Relaxed structures from a DFT study of EtI adsorbed on Si(100)-(2×1), with one OH and one H on each dimer, and every OH on the same side of the row

They can include metastable forms and reference structures, such as a clean host or a free molecule. Learned potentials proposed many of the starting structures, and made any amorphous part.

A slab (C2H29IO4Si56), relaxed in r2SCAN+rVV10 with the first 32 atoms held:
92
Lattice="10.8715 0 0 0 10.8715 0 0 0 32" pbc="T T F"
H 0.806 0.806 5.006
H 6.239 0.804 5
H 1.912 1.912 5.006
H 7.35 1.914 5
H 3.524 3.524 5.006
H 8.957 3.522 5
H 4.63 4.63 5.006
H 10.068 4.632 5
H 0.804 6.239 5
H 6.242 6.242 5.006
H 7.348 7.348 5.006
H 1.914 7.35 5
H 3.522 8.957 5
H 8.959 8.959 5.006
H 4.632 10.068 5
H 10.066 10.066 5.006
Si 0 0 5.928
Si 5.436 0 5.928
Si 2.718 2.718 5.928
Si 8.154 2.718 5.928
Si 0 5.436 5.928
Si 5.436 5.436 5.928
Si 2.718 8.154 5.928
Si 8.154 8.154 5.928
Si 4.077 1.359 7.287
Si 9.513 1.359 7.287
Si 1.359 4.077 7.287
Si 6.795 4.077 7.287
Si 4.077 6.795 7.287
Si 9.513 6.795 7.287
Si 1.359 9.513 7.287
Si 6.795 9.513 7.287
Si 8.13 0.021 8.645
Si 5.455 2.688 8.642
Si 10.851 2.742 8.644
Si 8.179 5.422 8.644
Si 2.694 5.458 8.642
Si 0.014 8.13 8.645
Si 5.415 8.179 8.645
Si 2.746 10.854 8.643
Si 1.368 1.366 9.921
Si 4.069 4.065 9.914
Si 6.804 6.808 9.925
Si 9.498 9.504 9.929
Si 6.789 1.349 10.082
Si 9.516 4.083 10.077
Si 1.354 6.794 10.075
Si 4.085 9.521 10.082
Si 5.461 5.405 11.203
Si 0.025 10.847 11.215
Si 2.719 2.719 11.263
Si 8.139 8.164 11.285
Si 8.155 2.715 11.457
Si 0.002 5.437 11.486
Si 2.723 8.153 11.456
Si 5.444 10.864 11.507
Si 4.159 6.699 12.645
Si 9.591 1.27 12.66
Si 4.017 1.433 12.744
Si 6.734 4.135 12.716
Si 9.447 6.864 12.74
Si 1.3 9.57 12.723
Si 1.423 4.015 12.759
Si 6.848 9.442 12.815
Si 2.208 0.507 13.926
Si 0.471 2.191 13.924
Si 4.937 3.237 13.941
Si 3.238 4.961 13.937
Si 7.654 5.923 13.937
Si 10.379 8.658 13.946
Si 5.896 7.584 13.953
Si 8.689 10.396 13.957
H 2.542 0.147 15.336
H 5.31 2.901 15.346
H 8.008 5.542 15.339
H 10.757 8.301 15.348
O 8.333 0.054 15.498
O 10.74 2.49 15.456
O 2.819 5.457 15.469
O 5.257 7.767 15.477
H 8.894 0.775 15.81
H 3.408 6.131 15.832
H 0.366 3.107 16.002
H 5.523 8.549 15.989
H 2.968 9.035 16.651
I 5.619 10.849 17.035
H 3.067 0.517 17.557
C 3.1 9.22 17.717
C 3.676 10.591 17.975
H 3.738 8.435 18.126
H 2.119 9.146 18.196
H 3.858 10.784 19.029

A slab (C2H29IO4Si56), relaxed in r2SCAN+rVV10 with the first 32 atoms held:
92
Lattice="10.8715 0 0 0 10.8715 0 0 0 32" pbc="T T F"
H 0.806 0.806 5.006
H 6.239 0.804 5
H 1.912 1.912 5.006
H 7.35 1.914 5
H 3.524 3.524 5.006
H 8.957 3.522 5
H 4.63 4.63 5.006
H 10.068 4.632 5
H 0.804 6.239 5
H 6.242 6.242 5.006
H 7.348 7.348 5.006
H 1.914 7.35 5
H 3.522 8.957 5
H 8.959 8.959 5.006
H 4.632 10.068 5
H 10.066 10.066 5.006
Si 0 0 5.928
Si 5.436 0 5.928
Si 2.718 2.718 5.928
Si 8.154 2.718 5.928
Si 0 5.436 5.928
Si 5.436 5.436 5.928
Si 2.718 8.154 5.928
Si 8.154 8.154 5.928
Si 4.077 1.359 7.287
Si 9.513 1.359 7.287
Si 1.359 4.077 7.287
Si 6.795 4.077 7.287
Si 4.077 6.795 7.287
Si 9.513 6.795 7.287
Si 1.359 9.513 7.287
Si 6.795 9.513 7.287
Si 8.133 0.025 8.644
Si 5.461 2.704 8.644
Si 10.847 2.739 8.644
Si 8.168 5.412 8.645
Si 2.696 5.461 8.644
Si 0.028 8.136 8.643
Si 5.411 8.175 8.644
Si 2.737 10.843 8.643
Si 1.351 1.348 9.918
Si 4.085 4.09 9.925
Si 6.779 6.786 9.927
Si 9.522 9.52 9.919
Si 6.8 1.368 10.077
Si 9.507 4.075 10.077
Si 1.366 6.802 10.081
Si 4.072 9.506 10.082
Si 2.741 2.692 11.208
Si 8.178 8.13 11.211
Si -0.001 0 11.265
Si 5.423 5.444 11.282
Si 5.441 0 11.456
Si 8.156 2.72 11.492
Si 0.002 5.435 11.458
Si 2.726 8.146 11.502
Si 4.02 1.423 12.716
Si 1.439 3.985 12.654
Si 6.727 4.15 12.745
Si 9.448 6.853 12.72
Si 6.878 9.427 12.657
Si 1.296 9.58 12.743
Si 9.579 1.294 12.763
Si 4.132 6.726 12.806
Si 2.224 0.516 13.933
Si 0.521 2.24 13.944
Si 4.934 3.212 13.945
Si 10.36 8.652 13.932
Si 8.627 10.342 13.93
Si 3.176 4.876 13.957
Si 7.654 5.949 13.95
Si 5.963 7.688 13.951
H 2.614 0.174 15.335
H 5.287 2.829 15.346
H 10.691 8.273 15.341
H 8.035 5.591 15.35
O 0.1 2.716 15.478
O 2.488 5.084 15.457
O 5.566 8.234 15.471
O 8.016 10.636 15.457
H 0.655 3.418 15.84
H 6.186 8.874 15.841
H 8.539 0.329 16.034
H 3.033 5.398 16.197
H 2.094 7.701 16.165
H 3.403 8.867 16.468
C 2.573 8.327 16.915
H 1.144 9.9 16.967
C 1.602 9.197 17.67
H 0.807 8.609 18.127
I 3.555 6.896 18.231
H 2.1 9.775 18.448

A slab (C2H29IO4Si56), relaxed in r2SCAN+rVV10 with the first 32 atoms held:
92
Lattice="10.8715 0 0 0 10.8715 0 0 0 32" pbc="T T F"
H 0.806 0.806 5.006
H 6.239 0.804 5
H 1.912 1.912 5.006
H 7.35 1.914 5
H 3.524 3.524 5.006
H 8.957 3.522 5
H 4.63 4.63 5.006
H 10.068 4.632 5
H 0.804 6.239 5
H 6.242 6.242 5.006
H 7.348 7.348 5.006
H 1.914 7.35 5
H 3.522 8.957 5
H 8.959 8.959 5.006
H 4.632 10.068 5
H 10.066 10.066 5.006
Si 0 0 5.928
Si 5.436 0 5.928
Si 2.718 2.718 5.928
Si 8.154 2.718 5.928
Si 0 5.436 5.928
Si 5.436 5.436 5.928
Si 2.718 8.154 5.928
Si 8.154 8.154 5.928
Si 4.077 1.359 7.287
Si 9.513 1.359 7.287
Si 1.359 4.077 7.287
Si 6.795 4.077 7.287
Si 4.077 6.795 7.287
Si 9.513 6.795 7.287
Si 1.359 9.513 7.287
Si 6.795 9.513 7.287
Si 8.134 0.024 8.645
Si 5.46 2.699 8.644
Si 10.848 2.737 8.643
Si 8.173 5.411 8.645
Si 2.696 5.462 8.642
Si 0.023 8.136 8.644
Si 5.412 8.176 8.642
Si 2.737 10.848 8.645
Si 1.351 1.351 9.925
Si 4.08 4.086 9.918
Si 6.786 6.791 9.921
Si 9.517 9.519 9.927
Si 6.801 1.363 10.08
Si 9.509 4.068 10.078
Si 1.363 6.801 10.078
Si 4.078 9.511 10.08
Si 2.732 2.707 11.218
Si 8.163 8.139 11.225
Si 5.437 5.433 11.257
Si 0.002 10.867 11.268
Si 8.16 2.709 11.493
Si 0.003 5.43 11.458
Si 2.726 8.152 11.486
Si 5.445 10.87 11.468
Si 4.016 1.429 12.709
Si 1.43 3.991 12.684
Si 6.73 4.144 12.737
Si 9.446 6.849 12.706
Si 6.872 9.43 12.702
Si 1.305 9.578 12.745
Si 9.576 1.278 12.768
Si 4.142 6.721 12.753
Si 2.226 0.525 13.93
Si 4.931 3.218 13.937
Si 3.193 4.906 13.937
Si 7.659 5.941 13.941
Si 5.946 7.656 13.95
Si 10.379 8.624 13.926
Si 0.506 2.23 13.953
Si 8.653 10.318 13.961
H 2.64 0.209 15.326
H 5.282 2.845 15.341
H 8.036 5.582 15.342
H 10.715 8.205 15.319
O 0.04 2.686 15.479
O 2.595 5.227 15.464
O 5.479 8.104 15.49
O 8.096 10.597 15.507
H 0.624 3.314 15.919
H 6.074 8.734 15.913
H 2.107 8.562 16.008
H 8.76 0.021 16.14
H 3.172 5.709 16.063
H 3.244 9.569 16.926
C 2.433 8.852 17.005
H 3.688 7.214 17.489
I 0.78 10.018 17.799
H 1.976 6.937 17.904
C 2.776 7.677 17.884
H 2.987 7.987 18.907

A slab (C2H29IO4Si56), relaxed in r2SCAN+rVV10 with the first 32 atoms held:
92
Lattice="10.8715 0 0 0 10.8715 0 0 0 32" pbc="T T F"
H 0.806 0.806 5.006
H 6.239 0.804 5
H 1.912 1.912 5.006
H 7.35 1.914 5
H 3.524 3.524 5.006
H 8.957 3.522 5
H 4.63 4.63 5.006
H 10.068 4.632 5
H 0.804 6.239 5
H 6.242 6.242 5.006
H 7.348 7.348 5.006
H 1.914 7.35 5
H 3.522 8.957 5
H 8.959 8.959 5.006
H 4.632 10.068 5
H 10.066 10.066 5.006
Si 0 0 5.928
Si 5.436 0 5.928
Si 2.718 2.718 5.928
Si 8.154 2.718 5.928
Si 0 5.436 5.928
Si 5.436 5.436 5.928
Si 2.718 8.154 5.928
Si 8.154 8.154 5.928
Si 4.077 1.359 7.287
Si 9.513 1.359 7.287
Si 1.359 4.077 7.287
Si 6.795 4.077 7.287
Si 4.077 6.795 7.287
Si 9.513 6.795 7.287
Si 1.359 9.513 7.287
Si 6.795 9.513 7.287
Si 8.133 0.024 8.644
Si 5.461 2.703 8.643
Si 10.848 2.739 8.644
Si 8.168 5.412 8.645
Si 2.696 5.461 8.644
Si 0.028 8.135 8.643
Si 5.412 8.175 8.644
Si 2.737 10.843 8.643
Si 1.352 1.348 9.918
Si 4.084 4.088 9.924
Si 6.781 6.787 9.928
Si 9.521 9.518 9.92
Si 6.8 1.367 10.077
Si 9.508 4.075 10.077
Si 1.365 6.801 10.081
Si 4.072 9.505 10.082
Si 2.74 2.693 11.21
Si 8.177 8.131 11.215
Si 5.424 5.442 11.279
Si 0.001 10.869 11.263
Si 8.157 2.719 11.489
Si 0.003 5.434 11.461
Si 2.726 8.144 11.5
Si 5.441 10.87 11.456
Si 4.02 1.421 12.714
Si 1.438 3.984 12.66
Si 6.729 4.149 12.743
Si 9.448 6.852 12.722
Si 6.877 9.428 12.663
Si 1.296 9.578 12.743
Si 9.58 1.293 12.758
Si 4.131 6.721 12.8
Si 2.227 0.512 13.933
Si 0.52 2.234 13.943
Si 4.937 3.208 13.942
Si 5.958 7.684 13.948
Si 10.359 8.653 13.932
Si 8.628 10.345 13.931
Si 3.181 4.873 13.958
Si 7.653 5.948 13.95
H 2.618 0.169 15.334
H 5.29 2.826 15.344
H 10.685 8.28 15.343
H 8.031 5.589 15.35
O 0.09 2.702 15.479
O 2.507 5.081 15.464
O 5.541 8.216 15.467
O 8.03 10.65 15.46
H 0.65 3.393 15.854
H 6.157 8.845 15.86
H 8.558 0.349 16.026
H 3.066 5.384 16.199
H 1.911 7.56 16.304
H 3.313 8.659 16.319
C 2.514 8.227 16.916
H 1.177 9.88 16.962
C 1.698 9.237 17.678
I 3.569 6.874 18.258
H 0.949 8.758 18.308
H 2.325 9.872 18.304
